Relaxed structures: RuSc on amorphous HfO2

The learned potential PET-MAD made the oxide and the electrode by melting and quenching. DFT then relaxed the atoms toward forces of 0.1 eV/Å.

A periodic stack of oxide and electrode (Hf42O84Ru32Sc31), relaxed in r2SCAN:
189
Lattice="10.5 0 0 0 10.5 0 0 0 25.5847" pbc="T T T"
O 7.285 1.176 0.009
O 10.074 0.422 0.11
O 4.476 3.825 0.132
O 6.64 5.244 0.055
Hf 8.619 5.819 0.168
Hf 3.313 2.091 0.275
O 1.949 6.192 0.256
Hf 6.705 3.155 0.662
O 8.685 3.718 0.695
Hf 5.829 0.013 0.783
O 1.829 8.747 0.83
O 4.64 8.837 0.88
Hf 6.12 7.207 1.136
O 4.258 6.399 1.243
O 7.348 9.12 1.159
O 10.271 5.656 1.353
O 5.18 1.88 1.516
Hf 0.178 3.723 1.476
O 2.562 0.767 1.593
O 2.32 3.459 1.82
Hf 0.555 10.188 1.75
O 10.094 8.331 1.863
O 7.911 6.66 1.997
Hf 1.115 7.041 2.024
Hf 4.07 4.638 2.157
O 0.31 1.893 2.402
O 6.083 4.407 2.37
O 9.09 10.407 2.694
O 5.871 10.351 2.806
O 7.457 2.361 2.957
Hf 8.336 8.572 3.11
O 5.796 7.738 3.159
O 2.547 7.935 3.223
Hf 4.23 9.062 3.165
O 9.581 3.966 3.41
Hf 2.282 1.712 3.468
O 4.076 2.929 3.621
Hf 5.654 1.692 3.688
Hf 9.223 1.715 3.719
O 1.111 10.458 3.735
Hf 7.534 4.496 3.839
O 1.124 5.883 3.797
O 3.752 5.435 3.918
O 3.805 0.449 4.082
O 9.884 8.226 4.516
O 7.546 6.183 4.824
O 2.014 3.082 4.954
O 7.503 8.777 5.031
O 6.112 3.67 5.086
Hf 2.578 6.828 5.055
O 4.16 8.564 5.122
O 9.12 0.395 5.235
Hf 0.291 4.24 5.157
O 6.089 0.829 5.419
Hf 4.014 4.028 5.486
Hf 5.94 7.492 5.62
Hf 0.444 9.812 5.589
O 2.167 0.198 6.182
O 4.444 6.151 6.175
Hf 8.998 7.342 6.21
Hf 4.205 0.076 6.284
O 2.198 5.129 6.282
O 10.02 5.659 6.33
O 1.538 8.089 6.283
Ru 9.637 2.077 6.429
O 3.966 2.16 6.493
Hf 7.529 10.439 6.528
O 5.756 9.237 6.914
Sc 1.764 2.046 7.041
Sc 7.297 3.339 7.009
O 9.489 9.146 7.144
O 7.206 7.102 7.152
Sc 3.487 5.51 8.066
Sc 0.133 5.196 8.322
Sc 1.955 8.293 8.404
Sc 4.541 2.221 8.605
Sc 9.873 0.151 8.659
Ru 7.297 1.345 8.842
Ru 9.961 2.788 8.84
Sc 5.824 9.524 8.963
Ru 5.893 4.394 9.078
Sc 7.299 6.487 9.066
Ru 9.955 7.905 9.095
Ru 2.788 0.317 9.244
Ru 2.103 3.364 9.555
Ru 8.222 3.973 9.987
Ru 4.562 6.863 10.01
Ru 1.562 6.248 10.144
Ru 0.807 1.585 10.596
Ru 3.988 9.159 10.587
Ru 3.91 4.504 10.657
Ru 9.293 5.961 10.88
Ru 5.849 2.825 11.006
Sc 8.569 8.848 10.962
Sc 8.593 1.624 11.279
Sc 1.386 9.588 11.298
Ru 6.014 0.183 11.365
Sc 3.507 1.481 11.645
Sc 0.544 4.247 11.917
Sc 2.968 6.866 12.221
Ru 0.314 7.601 12.176
Sc 6.024 7.681 12.188
Sc 7.273 4.533 12.565
Ru 0.79 1.324 12.962
Ru 6.449 1.842 13.228
Ru 4.288 9.435 13.185
Sc 4.042 4.134 13.442
Ru 9.834 9.764 13.355
Ru 7.446 9.966 13.36
Sc 9.181 6.791 13.729
Ru 2.664 0.385 14.2
Ru 4.702 6.588 14.257
Sc 8.823 1.942 14.372
Ru 1.512 5.662 14.386
Sc 1.659 8.347 14.702
Ru 6.201 3.687 14.831
Ru 9.075 4.506 14.775
Ru 6.439 8.499 14.936
Sc 1.454 3.062 15.027
Sc 5.13 0.843 15.225
Ru 0.201 0.253 15.479
Sc 6.841 6.049 15.744
Ru 3.999 8.822 15.783
Sc 8.84 8.92 15.941
Sc 3.387 5.961 16.156
Ru 7.643 0.637 16.333
Ru 10.23 2.56 16.727
Sc 10.496 5.447 16.666
Sc 2.361 0.117 16.924
Sc 7.653 3.294 17.011
Sc 6.017 9.422 17.587
Sc 9.348 0.621 18.285
O 7.307 4.7 18.495
O 10.259 6.43 18.549
O 2.648 1.291 18.659
Hf 1.146 2.686 18.826
Hf 8.163 6.529 19.049
O 7.463 8.441 19.007
O 5.415 10.316 19.47
O 1.767 4.446 19.595
O 10.098 2.021 19.88
O 4.572 3.189 19.921
Hf 4.043 1.178 20.098
Hf 6.271 4.343 20.276
Hf 0.86 6.194 20.281
O 6.69 6.23 20.406
O 9.027 10.253 20.49
Hf 6.908 9.503 20.624
O 9.343 6.056 20.823
O 2.955 6.352 20.826
O 3.006 9.98 21.054
O 7.844 3.504 21.186
O 2.532 2.231 21.345
Hf 3.083 4.185 21.338
O 0.96 8.06 21.25
Hf 8.887 1.686 21.425
O 6.998 0.89 21.52
O 5.347 8.414 21.744
Hf 3.218 8.097 21.837
O 5.021 4.66 21.932
O 0.903 5.002 22.037
O 8.069 8.436 22.027
Hf 10.049 9.213 22.067
O 4.665 1.206 22.233
Hf 9 4.874 22.377
O 0.604 0.46 22.527
Hf 2.839 0.576 22.804
O 9.712 2.982 22.827
O 7.237 5.631 23.078
Hf 6.632 7.594 23.169
O 8.68 0.674 23.407
Hf 6.294 1.121 23.464
O 3.123 4.269 23.483
O 2.384 6.956 23.46
O 3.166 9.248 23.631
Hf 5.222 4.78 23.951
Hf 1.416 5.275 24.029
O 9.929 8.761 23.963
Hf 0.019 1.659 24.141
O 6.406 3.072 24.101
O 9.829 5.617 24.108
O 6.557 9.644 24.137
O 5.001 6.872 24.276
O 2.035 1.469 24.431
O 4.603 0.914 24.812
O 7.746 7.525 24.96
Hf 8.501 9.646 24.991
O 0.692 3.447 25.138
Hf 3.159 7.794 25.215

A periodic stack of oxide and electrode (Hf42O84Ru32Sc31), relaxed in r2SCAN:
189
Lattice="10.5 0 0 0 10.5 0 0 0 25.2998" pbc="T T T"
O 2.741 8.018 0.373
Hf 4.92 5.679 0.491
Hf 1.071 1.077 0.599
O 9.25 0.894 0.744
Hf 7.864 3.769 0.653
O 7.326 9.283 0.84
O 9.251 7.509 0.95
O 6.983 5.573 1.011
Hf 3.866 2.851 1.073
O 5.4 1.193 1.212
O 0.45 9.549 1.219
Hf 0.922 7.492 1.407
O 1.751 3.201 1.517
O 5.249 7.423 1.565
Hf 3.946 9.185 1.647
O 2.597 0.18 1.759
Hf 7.3 7.46 1.855
O 9.45 3.561 2.163
O 4.44 4.611 2.179
O 7.247 2.664 2.362
O 0.55 1.377 2.695
Hf 8.999 1.39 2.662
O 1.001 6.025 2.834
O 2.522 8.238 2.952
O 4.031 2.286 3.062
O 7.547 0.137 3.166
Hf 5.817 1.247 3.244
O 10.482 8.305 3.341
Hf 0.791 3.555 3.448
O 8.044 6.077 3.427
O 4.708 9.925 3.425
Hf 1.163 10.004 3.42
O 6.901 8.2 3.749
Hf 8.028 4.059 3.984
Hf 4.372 3.989 4.16
O 2.45 4.546 4.225
Hf 2.652 6.622 4.247
O 9.003 2.4 4.422
Hf 9.965 6.69 4.396
O 9.771 0.002 4.454
O 9.965 4.673 4.519
O 6.178 2.995 4.552
O 4.83 5.965 4.563
Hf 7.843 9.601 4.963
O 2.367 10.432 5.003
O 1.012 2.378 5.155
Hf 6.642 6.746 5.237
O 6.174 0.36 5.284
Hf 4.326 9.539 5.41
O 1.119 6.686 5.526
O 8.677 7.733 5.638
O 7.44 4.972 5.731
O 3.353 7.838 5.732
O 3.914 2.87 5.846
Hf 9.7 1.417 6.051
O 5.976 8.384 6.271
Hf 2.418 1.643 6.431
Hf 5.701 2.017 6.516
O 8.017 2.274 6.778
O 8.673 10.22 6.802
O 4.134 0.431 6.867
Sc 2.225 6.847 7.404
O 0.644 1.217 7.511
Sc 7.891 4.295 7.708
Sc 9.374 8.373 7.788
Sc 5.823 7.911 8.476
Sc 7.894 0.875 8.588
Ru 5.941 2.683 8.877
Sc 0.43 2.985 8.852
Sc 4.413 0.463 9.001
Ru 1.477 7.916 9.264
Sc 0.935 0.022 9.428
Ru 7.798 6.708 9.5
Sc 3.488 3.314 9.704
Ru 5.824 5.115 9.658
Sc 10.206 6.033 9.875
Ru 3.866 6.681 9.87
Ru 8.721 3.544 10.041
Ru 8.735 8.909 10.219
Ru 3.873 8.96 10.616
Ru 6.453 10.186 10.592
Ru 9.231 0.897 10.657
Ru 0.867 2.731 11.141
Sc 6.304 2.358 11.24
Ru 2.755 0.551 11.268
Sc 2.306 5.269 11.535
Sc 6.131 7.689 11.604
Sc 7.59 5.082 11.82
Sc 1.61 8.341 11.84
Ru 4.903 4.95 11.942
Ru 10.267 5.071 12.287
Ru 3.463 2.7 12.427
Ru 8.913 2.684 12.566
Sc 0.284 0.422 12.765
Sc 7.79 10.482 12.765
Sc 9.216 7.652 12.914
Sc 4.806 10.4 12.928
Sc 0.902 3.218 13.757
Sc 3.917 7.372 13.785
Ru 1.182 6.359 13.865
Ru 2.59 0.715 14.053
Sc 6.016 2.897 14.137
Ru 3.262 4.837 14.082
Ru 5.982 5.861 14.142
Ru 1.122 8.917 14.39
Sc 8.7 4.793 14.636
Ru 7.282 8.034 14.633
Ru 8.812 1.821 14.789
Ru 9.246 9.77 14.934
Ru 3.905 9.484 15.253
Ru 6.821 0.058 15.402
Ru 2.763 2.703 15.411
Ru 9.889 6.901 15.585
Ru 1.446 4.999 16.085
Ru 10.465 2.911 16.209
Sc 4.588 4.709 16.275
Sc 0.959 0.468 16.396
Ru 7.023 3.272 16.362
Sc 4.708 1.3 16.528
Ru 7.293 6.045 16.515
Sc 1.995 7.571 16.463
Sc 5.601 8.193 16.715
Sc 8.924 8.389 17.194
Sc 8.338 1.352 17.381
Sc 9.518 5.01 17.709
O 4.269 5.045 18.303
O 1.283 0.306 18.532
O 4.383 1.501 18.544
O 2.353 7.324 18.538
Hf 2.328 5.219 18.553
Hf 6.118 5.724 18.814
O 5.437 7.75 18.796
Hf 1.179 8.845 19.139
O 9.284 9.029 19.2
O 7.932 1.221 19.39
O 1.829 3.26 19.403
Hf 2.638 1.413 19.576
O 6.523 3.761 19.665
Hf 5.952 1.753 19.865
O 9.68 4.679 19.891
O 2.938 9.617 20.112
O 6.132 10.152 20.27
Hf 9.264 6.959 20.391
Hf 4.705 8.712 20.364
O 7.364 6.045 20.496
Hf 8.265 10.047 20.545
O 2.01 5.407 20.705
O 0.393 8.165 20.948
O 4.21 1.516 21.032
Hf 0.773 3.78 21.137
Hf 7.987 4.087 21.081
O 4.68 6.511 21.14
O 7.872 8.244 21.409
O 1.661 1.882 21.542
O 6.952 2.313 21.716
O 9.771 0.098 21.81
O 9.535 2.982 21.994
O 9.472 5.872 22.152
Hf 3.2 5.632 22.295
Hf 6.503 6.929 22.343
O 5.229 8.643 22.382
Hf 0.817 9.274 22.582
O 4.081 3.673 22.679
O 6.885 4.827 22.684
Hf 3.225 1.596 22.815
O 2.308 7.434 22.798
O 1.518 4.396 22.988
O 2.694 10.072 23.052
Hf 5.924 3.146 23.27
Hf 9.355 1.524 23.428
O 5.161 1.256 23.608
O 10.202 8.244 23.839
Hf 3.746 8.415 23.795
O 4.707 6.505 23.868
O 8.045 10.4 23.85
O 7.549 7.174 24.028
Hf 9.358 6.384 24.063
O 0.283 0.124 24.15
O 7.606 2.354 24.46
O 0.21 2.508 24.612
Hf 6.351 0.298 24.935
O 2.774 1.887 24.856
O 9.29 4.572 24.878
Hf 1.208 4.242 24.986
O 4.82 9.516 25.126
O 0.733 6.16 25.208
O 5.621 3.714 25.286
O 3.195 4.657 25.256
Hf 9.214 9.413 25.28

A periodic stack of oxide and electrode (Hf42O84Ru32Sc31), relaxed in r2SCAN:
189
Lattice="10.5 0 0 0 10.5 0 0 0 25.5342" pbc="T T T"
Hf 2.888 9.117 0.058
Hf 5.627 1.315 0.21
Hf 2.483 4.28 0.32
Hf 8.074 4.484 0.397
Hf 0.241 1.635 0.485
Hf 8.266 9.189 0.595
Hf 5.22 6.497 0.662
O 1.75 7.62 0.753
O 1.76 0.225 0.936
O 4.327 10.425 1.001
O 6.594 8.137 1.11
O 9.609 7.695 1.155
O 6.933 0.372 1.543
O 4.392 2.473 1.458
O 1.202 5.26 1.516
O 1.682 2.778 1.65
O 6.371 5.038 1.645
O 4.024 7.923 1.788
O 3.74 5.293 1.943
O 9.757 2.058 2.196
O 8.949 4.799 2.193
Hf 3.053 1.101 2.385
Hf 2.3 6.796 2.532
Hf 5.558 9.338 2.57
O 8.869 9.675 2.582
Hf 0.236 3.945 2.808
Hf 5.109 3.853 2.866
Hf 8.143 1.112 3.167
O 6.981 2.897 3.174
Hf 9.8 7.858 3.201
O 1.154 8.699 3.359
O 3.912 10.117 3.556
O 0.569 6.159 3.711
O 1.686 1.125 3.935
O 1.831 3.992 4.044
Hf 7.814 4.821 4.05
O 5.652 8.129 4.035
O 4.12 2.354 4.067
O 6.595 0.28 4.232
O 8.476 6.698 4.192
O 5.763 5.061 4.287
O 2.999 6.84 4.474
O 9.447 3.69 4.578
O 9.248 0.869 4.942
Hf 0.828 10.013 4.972
Hf 4.059 8.537 5.182
O 9.655 8.721 5.151
Hf 2.395 2.481 5.37
Hf 1.724 5.527 5.423
Hf 5.443 1.311 5.668
O 2.289 9.297 6.013
O 3.448 4.489 6.101
O 7.621 5.303 6.142
Hf 8.133 9.99 6.193
Hf 9.964 2.467 6.31
O 5.806 3.21 6.305
Hf 5.285 5.436 6.311
O 0.975 1.088 6.418
O 1.084 3.706 6.442
Hf 8.948 6.966 6.378
O 4.876 9.921 6.433
O 4.572 7.263 6.641
O 7.291 8.188 6.578
O 3.642 1.673 6.729
O 0.3 6.194 6.668
O 6.968 0.971 6.916
Sc 7.303 3.782 7.625
Sc 3.313 10.373 7.866
Sc 4.002 3.388 7.999
Sc 5.807 8.173 8.101
Sc 0.558 4.7 8.362
Ru 8.542 8.841 8.425
Sc 0.048 0.215 8.485
Ru 9.372 2.74 8.807
Sc 7.247 0.85 9.041
Ru 5.421 5.182 9.072
Ru 2.897 4.514 9.947
Sc 10.34 7.721 9.937
Sc 3.057 7.605 10.05
Ru 1.772 9.929 10.105
Ru 4.862 9.875 10.077
Ru 6.745 3.31 10.165
Sc 1.509 2.369 10.346
Sc 7.893 5.732 10.391
Ru 7.248 8.765 10.593
Ru 5.38 7.123 10.659
Sc 4.71 2.075 10.87
Ru 10.437 5.09 10.866
Ru 9.448 10.015 10.888
Sc 9.124 2.394 11.566
Ru 4.882 4.78 11.676
Ru 6.976 0.762 11.82
Sc 3.303 10.206 12.141
Ru 0.668 0.602 12.214
Sc 2.134 5.34 12.285
Ru 8.642 7.591 12.372
Ru 2.941 2.674 12.557
Ru 6.843 3.658 12.716
Ru 3.815 7.371 12.786
Sc 6.001 8.943 12.893
Sc 0.945 8.289 13.008
Ru 6.431 6.231 13.065
Sc 9.393 5.235 13.221
Sc 8.938 10.285 13.788
Sc 5.656 1.439 14.001
Ru 8.336 2.539 14.156
Sc 0.967 3.016 14.206
Sc 4.329 4.255 14.248
Ru 1.737 0.42 14.373
Ru 7.458 7.776 14.829
Ru 2.194 6.247 14.896
Ru 4.675 6.686 15.118
Ru 9.892 7.368 15.066
Sc 3.495 9.137 15.175
Sc 7.339 5.255 15.441
Ru 3.287 2.023 15.55
Ru 6.299 9.726 15.69
Ru 0.158 5.235 15.788
Ru 6.077 3.158 16.119
Ru 9.392 3.28 16.191
Ru 0.758 9.12 16.163
Ru 7.825 1.135 16.409
Sc 0.712 1.14 16.716
Sc 8.743 9.076 16.95
Sc 2.991 3.823 17.137
Sc 5.073 1.041 17.225
Sc 5.469 7.786 17.288
Sc 1.969 7.099 17.371
Sc 7.248 3.804 18.271
O 3.663 8.066 18.377
Hf 8.857 1.158 18.732
O 0.453 1.02 18.952
Hf 0.632 9.26 18.994
O 4.736 0.445 19.146
O 0.744 7.226 19.109
O 9.052 9.444 19.133
O 2.534 3.373 19.387
O 8.859 2.973 19.595
O 6.122 8.173 19.648
O 7.561 5.323 19.712
Hf 4.186 9.176 19.9
O 7.373 0.686 19.996
O 6.219 3.227 20.008
O 2.289 10.065 20.068
Hf 1.806 1.696 20.339
O 4.449 5.798 20.35
Hf 5.621 1.508 20.671
Hf 6.267 6.386 20.697
Hf 7.641 9.301 20.769
Hf 2.971 4.635 20.96
Hf 10.422 6.713 20.962
Hf 7.985 3.663 21.224
O 8.418 7.388 21.216
O 0.356 8.681 21.193
O 3.665 1.618 21.282
O 1.62 5.892 21.511
O 5.714 10.058 21.487
O 3.639 8.534 21.82
O 1.517 3.206 21.906
O 9.441 5.042 21.896
O 1.376 0.776 22.249
O 6.739 5.051 22.3
Hf 1.827 9.351 22.308
O 8.457 10.236 22.317
O 6.675 2.303 22.423
O 6.369 7.703 22.511
O 3.967 3.909 22.555
O 9.217 2.646 22.71
Hf 2.918 1.952 23.154
Hf 8.157 6.667 23.206
Hf 5.127 9.121 23.223
Hf 0.103 4.103 23.408
Hf 8.117 1.151 23.524
Hf 5.577 4.038 23.757
O 3.384 10.346 23.787
O 1.333 8.68 24.133
O 4.558 2.25 24.31
O 6.413 10.489 24.34
O 8.7 8.149 24.428
O 1.389 5.343 24.49
O 1.645 2.698 24.595
O 9.276 5.536 24.628
O 4.429 7.958 24.747
O 6.746 5.7 24.769
Hf 0.199 7.1 24.938
O 4.276 4.981 25.042
O 9.217 0.444 25.227
O 6.946 2.899 25.151
O 9.753 3.259 25.274
